Relaxed structures from a DFT study of these cases:
- solid In(C5H10NOS)(Et)2 (C5H10NOS has SMILES CCN(CC)C(=O)[S-]); molecules joined by long bonds, 4 formula units per primitive cell
- gaseous In(C5H10NOS)(Et)2 (C5H10NOS has SMILES CCN(CC)C(=O)[S-]); 4 formula units per primitive cell

They can include metastable forms, forms that only their symmetry keeps from distorting, and reference structures, such as a clean host or a free molecule. Many lattices were held, and may come from another functional.

The crystal (InC9H20NSO), relaxed in rev-vdW-DF2 with the lattice free:
{"group": "P2_1/c", "cell": {"a": 8.373, "b": 7.853, "c": 18.079, "beta": 95.84}, "sites": [["C", "4e", 0.0984, 0.5648, 0.7074], ["C", "4e", 0.1472, 0.1873, 0.9593], ["C", "4e", 0.1899, 0.0267, 0.6466], ["C", "4e", 0.1912, 0.7012, 0.4089], ["C", "4e", 0.2081, 0.0325, 0.2651], ["C", "4e", 0.2549, 0.6597, 0.963], ["C", "4e", 0.2899, 0.066, 0.9719], ["C", "4e", 0.3448, 0.1199, 0.6342], ["C", "4e", 0.383, 0.5189, 0.3515], ["H", "4e", 0.0218, 0.0058, 0.8021], ["H", "4e", 0.0323, 0.118, 0.9526], ["H", "4e", 0.0736, 0.6557, 0.4235], ["H", "4e", 0.0803, 0.6981, 0.7239], ["H", "4e", 0.0923, 0.0558, 0.6023], ["H", "4e", 0.1459, 0.2266, 0.5072], ["H", "4e", 0.1465, 0.0618, 0.7], ["H", "4e", 0.1493, 0.5687, 0.6534], ["H", "4e", 0.1557, 0.2358, 0.4089], ["H", "4e", 0.1592, 0.0361, 0.3194], ["H", "4e", 0.1644, 0.5585, 0.9647], ["H", "4e", 0.1726, 0.7493, 0.3517], ["H", "4e", 0.206, 0.6125, 0.1471], ["H", "4e", 0.2238, 0.1659, 0.2484], ["H", "4e", 0.2821, 0.7093, 0.0199], ["H", "4e", 0.2834, 0.5104, 0.5227], ["H", "4e", 0.3286, 0.2406, 0.1345], ["H", "4e", 0.3652, 0.6016, 0.9459], ["H", "4e", 0.385, 0.0857, 0.5798], ["H", "4e", 0.4031, 0.1379, 0.9795], ["In", "4e", 0.451, 0.571, 0.7832], ["N", "4e", 0.2981, 0.5528, 0.4097], ["O", "4e", 0.3808, 0.6212, 0.296], ["S", "4e", 0.4979, 0.1673, 0.8516]]}

A free molecule (9 C, 20 H, 1 In, 1 N, 1 O and 1 S atoms), relaxed in rev-vdW-DF2:
33
pbc="F F F"
H -2.635 -1.174 3.034
H -1.913 -1.737 1.502
H -3.398 -0.747 1.482
H -2.544 3.888 -0.228
H -0.828 3.399 -0.211
H -1.777 3.393 1.302
H -0.543 -4.126 -2.053
H -0.811 -2.368 -2.087
H -0.404 -3.17 -0.561
H 4.239 1.935 0.573
H 2.655 2.013 -0.234
H 2.855 1.03 1.226
H -2.068 1.202 2.434
H -0.606 0.188 2.421
H -3.231 1.54 0.335
H -2.249 1.56 -1.145
H 1.504 -2.961 -3.004
H 1.914 -3.727 -1.463
H 4.417 -0.54 -0.041
H 4.243 0.455 -1.494
O 0.501 -0.591 0.49
S 0.112 0.731 -1.757
C -0.248 0.263 -0.115
N -1.308 0.782 0.545
In 1.985 -1.016 -1.177
C -2.432 -0.899 1.988
C -1.818 3.193 0.22
C -0.193 -3.164 -1.642
C 3.35 1.342 0.294
C -1.571 0.361 1.926
C -2.223 1.748 -0.062
C 1.294 -2.942 -1.923
C 3.731 0.139 -0.571
